Relaxed structures: Im-3m Cs(100) on Pm-3m LaPd3(100)

1 cell of Cs(100) on 2 of LaPd3(100), with [010] along [011]; the film is strained by −4.0% and −4.0% in the plane and +3.2% along its normal. The learned potential PET-MAD placed the film on the substrate, for up to three pairs of terminations. DFT then relaxed up to 6 Å on each side of the interface, with the rest of the substrate held and the rest of the film rigid, and the same atoms of each slab alone.

The interface (Cs4La6Pd18), relaxed in r2SCAN+rVV10:
28
Lattice="4.1837 4.1837 0 -4.1837 4.1837 0 0 0 36" pbc="T T F"
La 0 0.001 6.542
La 0 4.184 6.542
Pd -2.092 6.271 6.925
Pd 2.091 6.271 6.925
Pd 0.001 2.091 8.747
Pd -2.092 4.181 8.746
Pd 2.091 4.181 8.746
Pd 0.001 6.275 8.747
Pd 2.089 2.091 10.861
La -0.005 4.182 10.877
La 4.179 4.182 10.877
Pd 2.089 6.274 10.861
Pd -0.004 2.089 12.941
Pd -2.098 4.183 12.941
Pd 2.089 4.183 12.941
Pd -0.004 6.276 12.941
Pd 2.087 2.091 15.039
Pd 2.087 6.275 15.039
La -0.005 4.183 15.053
La 4.179 4.183 15.064
Pd -0.005 2.096 17.066
Pd -2.092 4.183 17.066
Pd 2.082 4.183 17.066
Pd -0.005 6.27 17.066
Cs 4.175 4.184 19.59
Cs -0.01 4.186 19.65
Cs -0.042 0.05 24.843
Cs -0.017 4.247 28.086

The strained slab of Im-3m Cs(100) alone (Cs4), relaxed in r2SCAN+rVV10:
4
Lattice="4.1837 4.1837 0 -4.1837 4.1837 0 0 0 23.04" pbc="T T F"
Cs -0.004 0.076 6.728
Cs -0.054 4.247 9.994
Cs 4.105 4.244 13.069
Cs -0.053 4.257 16.312

The interface (Cs4La6Pd18), relaxed in r2SCAN+rVV10:
28
Lattice="4.1837 4.1837 0 -4.1837 4.1837 0 0 0 38.4" pbc="T T F"
Pd -0.004 2.089 7.495
Pd -2.095 4.179 7.495
Pd 2.089 4.179 7.495
Pd -0.004 6.273 7.495
La 0 -0.001 9.414
La 0 4.183 9.414
Pd 2.09 2.09 9.517
Pd 2.09 6.274 9.517
Pd 0.002 2.092 11.575
Pd -2.092 4.183 11.574
Pd 2.091 4.183 11.574
Pd 0.002 6.276 11.575
La 0.003 0.003 13.621
Pd -2.088 2.095 13.626
La 0.005 4.187 13.62
Pd -2.088 6.278 13.656
Pd -0.025 2.1 15.727
Pd -2.085 4.162 15.727
Pd 2.098 4.224 15.73
Pd 0.039 6.283 15.73
Pd 2.101 2.105 17.539
Pd -2.084 2.102 17.709
La 0.016 0.018 17.836
La 0.003 4.193 17.838
Cs 2.199 2.259 21.161
Cs -1.868 2.39 23.946
Cs 2.359 2.463 27.498
Cs -1.8 2.476 30.741
